Relaxed structures: In0.3125Ga0.6875P/GaAs on In0.3125Ga0.6875P(001)

Each layer is strained to the substrate's lattice, and an alloy is one quasirandom cell.

Bulk GaAs, strained in its (001) plane (GaAs), relaxed in r2SCAN+rVV10:
{"group": "I-4m2", "cell": {"a": 3.943, "c": 5.714}, "sites": [["As", "2b", 0, 0, 0.5], ["Ga", "2d", 0, 0.5, 0.75]]}

A superlattice of the two layers (24 As, 39 Ga, 9 In and 24 P atoms), relaxed in r2SCAN:
96
Lattice="7.8857 0 0 0 7.8857 0 0 0 33.8833" pbc="T T T"
In 0.029 3.96 0.736
In 0.037 7.867 0.733
In 3.909 7.872 0.738
Ga 3.91 3.967 0.751
P 5.821 4.034 2.124
P 2.058 3.94 2.245
P 5.918 7.79 2.213
P 1.972 0.005 2.336
Ga 1.99 1.988 3.631
In 5.902 1.99 3.591
Ga 1.986 5.898 3.611
Ga 5.897 5.894 3.562
P 3.966 5.91 4.928
P 7.861 5.895 4.907
P 0.085 1.981 5.025
P 3.861 1.972 5.047
Ga 3.947 3.975 6.295
Ga 7.881 3.973 6.295
Ga 3.947 7.849 6.296
Ga 7.88 7.848 6.295
P 5.911 3.942 7.635
P 1.973 4.045 7.572
P 1.983 7.778 7.594
P 5.897 -0.001 7.657
In 1.991 1.983 9
Ga 5.894 1.988 9
Ga 1.988 5.896 8.982
Ga 5.898 5.898 8.986
P 3.93 5.826 10.342
P 0.012 5.912 10.254
P 7.784 1.967 10.375
P 4.041 2.068 10.464
Ga 3.948 3.987 11.84
In 3.945 7.85 11.847
In 0.006 3.982 11.851
In 0.007 7.841 11.854
P 2.073 3.947 13.311
P 5.818 4.066 13.264
P 1.979 0.003 13.413
P 5.916 7.767 13.369
Ga 2 1.996 14.695
In 5.899 2 14.692
Ga 1.997 5.895 14.693
Ga 5.895 5.889 14.736
P 0.015 5.887 16.026
P 0.103 1.995 16.094
P 3.85 1.977 16.14
P 3.933 5.908 16.072
Ga 0.03 3.957 17.408
Ga 3.919 3.958 17.423
Ga 0.029 7.87 17.362
Ga 3.919 7.87 17.411
As 5.928 0 18.786
As 5.921 3.943 18.806
As 1.962 7.866 18.84
As 1.97 3.962 18.861
Ga 1.969 1.967 20.243
Ga 5.92 1.967 20.224
Ga 5.92 5.918 20.225
Ga 1.968 5.919 20.279
As 3.95 1.969 21.655
As 7.882 1.97 21.661
As 3.957 5.917 21.667
As 7.874 5.916 21.673
Ga 3.948 0.003 23.085
Ga 7.881 0.003 23.085
Ga 3.948 3.94 23.084
Ga 7.881 3.94 23.085
As 1.97 0 24.501
As 5.915 0.002 24.508
As 1.969 3.943 24.506
As 5.916 3.942 24.512
Ga 1.966 1.968 25.927
Ga 5.918 1.968 25.928
Ga 1.966 5.918 25.929
Ga 5.918 5.918 25.93
As 3.944 1.968 27.336
As 3.943 5.918 27.342
As 7.882 1.961 27.357
As 7.883 5.926 27.364
Ga 3.945 0.004 28.762
Ga 7.879 0.005 28.81
Ga 3.946 3.939 28.75
Ga 7.879 3.94 28.765
As 1.996 0.012 30.204
As 5.884 0.004 30.225
As 1.976 3.934 30.161
As 5.905 3.941 30.183
Ga 1.995 1.994 31.623
Ga 5.885 1.992 31.638
Ga 1.993 5.896 31.58
Ga 5.884 5.895 31.629
As 0.004 1.973 32.991
As 0.02 5.912 32.954
As 3.932 2.07 33.1
As 3.911 5.823 33.06
